Relaxed surfaces of LiNi3Ga4 (Im-3m)

Miller indices refer to the conventional cell with roughly a = 5.8 Å. A slab's termination, or an adsorbate's site, needn't be the most stable one. Unless it was free, the lattice is the bulk crystal's, which may come from another functional.

A (110) slab (12 Ga, 3 Li and 9 Ni atoms), relaxed in RPBE with the first 12 atoms held:
24
Lattice="5.1403 0 0 -1.7134 4.8464 0 0 0 24.5527" pbc="T T F"
Li 1.713 2.423 4.808
Ni 0 0 5.849
Ga 2.57 0 5.779
Ga -0.857 2.423 5.779
Ga 0.914 1.292 7.728
Ga 2.513 3.554 7.728
Ni 3.477 1.176 7.994
Ni -0.05 3.67 7.994
Li 0 0 9.977
Ga 2.57 0 9.977
Ga -0.857 2.423 9.977
Ni 1.713 2.423 9.977
Ni 3.455 1.192 12.045
Ni -0.028 3.655 12.045
Ga 0.884 1.25 12.094
Ga 2.543 3.597 12.094
Ni 0 0 14.056
Ga 2.57 0 14.17
Ga -0.857 2.423 14.17
Li 1.713 2.423 14.328
Ni 3.413 1.222 16.153
Ni 0.014 3.625 16.153
Ga 0.83 1.174 16.514
Ga 2.596 3.672 16.514

A (110) slab (12 Ga, 3 Li and 9 Ni atoms), relaxed in RPBE with the first 12 atoms held:
24
Lattice="5.1403 0 0 -1.7134 4.8464 0 0 0 24.5527" pbc="T T F"
Ga 0.835 1.181 5.543
Ga 2.592 3.665 5.543
Ni 3.415 1.22 5.898
Ni 0.012 3.627 5.898
Li 1.713 2.423 7.761
Ga 2.57 0 7.875
Ga -0.857 2.423 7.875
Ni 0 0 7.974
Ga 0.857 1.212 9.977
Ni 3.427 1.212 9.977
Ni 0 3.635 9.977
Ga 2.57 3.635 9.977
Ga 2.57 0 12.034
Ga -0.857 2.423 12.034
Ni 1.713 2.423 12.077
Li 0 0 12.191
Ni 3.471 1.18 14.036
Ni -0.044 3.666 14.036
Ga 0.919 1.3 14.346
Ga 2.508 3.546 14.346
Ni 0 0 16.214
Ga 2.57 0 16.268
Ga -0.857 2.423 16.268
Li 1.713 2.423 17.242

A (110) slab with CO added as an adsorbate (1 C, 36 Ga, 9 Li, 27 Ni and 1 O atoms), relaxed in RPBE with the first 36 atoms held:
74
Lattice="-6.8538 4.8464 0 -1.7134 -9.6927 0 0 0 24.5527" pbc="T T F"
Ga -4.262 -6.027 5.543
Ga -7.732 -3.665 5.543
Ga -2.592 -3.665 5.543
Ga -5.975 -1.181 5.543
Ga -0.835 -1.181 5.543
Ga -4.305 1.181 5.543
Ni -1.702 -6.066 5.898
Ni -5.152 -3.627 5.898
Ni -3.415 -1.22 5.898
Ni -6.865 1.22 5.898
Ni -1.725 1.22 5.898
Ni -5.129 3.627 5.898
Li -6.854 -2.423 7.761
Li -1.713 -2.423 7.761
Li -3.427 2.423 7.761
Ga -2.57 -7.27 7.875
Ga -5.997 -4.846 7.875
Ga -0.857 -4.846 7.875
Ga -4.284 -2.423 7.875
Ga -2.57 0 7.875
Ga -5.997 2.423 7.875
Ni -3.427 -4.846 7.974
Ni -5.14 0 7.974
Ni 0 0 7.974
Ga -4.284 -6.058 9.977
Ni -1.713 -6.058 9.977
Ga -7.711 -3.635 9.977
Ni -5.14 -3.635 9.977
Ga -2.57 -3.635 9.977
Ga -5.997 -1.212 9.977
Ni -3.427 -1.212 9.977
Ga -0.857 -1.212 9.977
Ni -6.854 1.212 9.977
Ga -4.284 1.212 9.977
Ni -1.713 1.212 9.977
Ni -5.14 3.635 9.977
Ga -6.013 -4.847 12.038
Ni -6.839 -2.434 11.99
Ga -4.288 -2.408 12.038
Ga -2.589 0 12.035
Ga -6.003 2.441 12.035
Ni -5.14 -7.263 12.072
Ga -2.557 -7.233 12.066
Ga -0.887 -4.871 12.066
Ni -1.72 -2.425 12.072
Li -3.453 -4.828 12.23
Li -5.16 0.017 12.17
Li -0.023 0.013 12.17
Ni -3.426 -8.473 14.012
Ni -5.133 -3.64 14.032
Ni -6.861 1.208 14.012
Ni -6.92 -6.004 14.058
Ni -3.5 -1.167 14.058
Ni -1.882 -5.939 14.181
Ga -7.692 -3.513 14.273
Ga -6.106 -1.27 14.273
Ga -0.953 -1.281 14.322
Ga -4.25 1.325 14.322
Ga -4.387 -6.09 14.429
Ga -2.575 -3.526 14.429
Ga -2.556 -7.355 16.244
Ga -6.072 -4.744 16.235
Ga -4.405 -2.386 16.235
Ga -7.626 0.015 16.244
Ni -5.13 0.038 16.201
Ni -0.033 -0.023 16.201
Ga -2.592 0.029 16.275
Ga -6.031 2.435 16.275
Ni -3.336 -4.911 16.585
Li -5.159 -7.192 17.214
Li -1.793 -2.432 17.214
Li -6.897 -2.393 17.328
C -3.418 -4.852 18.35
O -3.459 -4.824 19.518
